Relaxed crystal structures

RbInP2O7 (P21/c), relaxed in r2SCAN:
{"group": "P2_1/c", "cell": {"a": 7.554, "b": 10.48, "c": 8.536, "beta": 105.57}, "sites": [["Rb", "4e", 0.1842, 0.1818, 0.0537], ["In", "4e", 0.2363, 0.5992, 0.2574], ["P", "4e", 0.1302, 0.5988, 0.8257], ["P", "4e", 0.4374, 0.6364, 0.689], ["O", "4e", 0.0067, 0.0016, 0.2215], ["O", "4e", 0.0755, 0.731, 0.754], ["O", "4e", 0.1373, 0.5911, 0.0023], ["O", "4e", 0.3229, 0.6042, 0.5194], ["O", "4e", 0.335, 0.5686, 0.8109], ["O", "4e", 0.3699, 0.0804, 0.7675], ["O", "4e", 0.4528, 0.7218, 0.2304]]}

RbPF6 (P63mc), relaxed in r2SCAN:
{"group": "P6_3mc", "cell": {"a": 5.958, "c": 9.692}, "sites": [["Rb", "2b", "1/3", "2/3", 0.375], ["P", "2b", "1/3", "2/3", -0.001], ["F", "6c", 0.4614, 0.5386, 0.0955], ["F", "6c", 0.2052, 0.7948, 0.9027]]}

RbPF6 (P63mc), relaxed in r2SCAN:
{"group": "P6_3mc", "cell": {"a": 5.963, "c": 19.352}, "sites": [["Rb", "2a", 0, 0, 0.1877], ["Rb", "2b", "1/3", "2/3", 0.4375], ["P", "2a", 0, 0, -0.0005], ["P", "2b", "1/3", "2/3", 0.2494], ["F", "6c", 0.872, 0.128, 0.0478], ["F", "6c", 0.128, 0.872, 0.9512], ["F", "6c", 0.2054, 0.7946, 0.2978], ["F", "6c", 0.4613, 0.5387, 0.2012]]}

RbPF6 (Pa-3), relaxed in r2SCAN:
{"group": "Pa-3", "cell": {"a": 7.776}, "sites": [["Rb", "4b", 0.5, 0.5, 0.5], ["P", "4a", 0, 0, 0], ["F", "24d", 0.1332, 0.1441, 0.9308]]}

RbPF6 (P63/mmc), relaxed in r2SCAN:
{"group": "P6_3/mmc", "cell": {"a": 5.315, "c": 9.695}, "sites": [["Rb", "2c", "1/3", "2/3", 0.25], ["P", "2a", 0, 0, 0], ["F", "12k", 0.1435, 0.287, 0.5963]]}
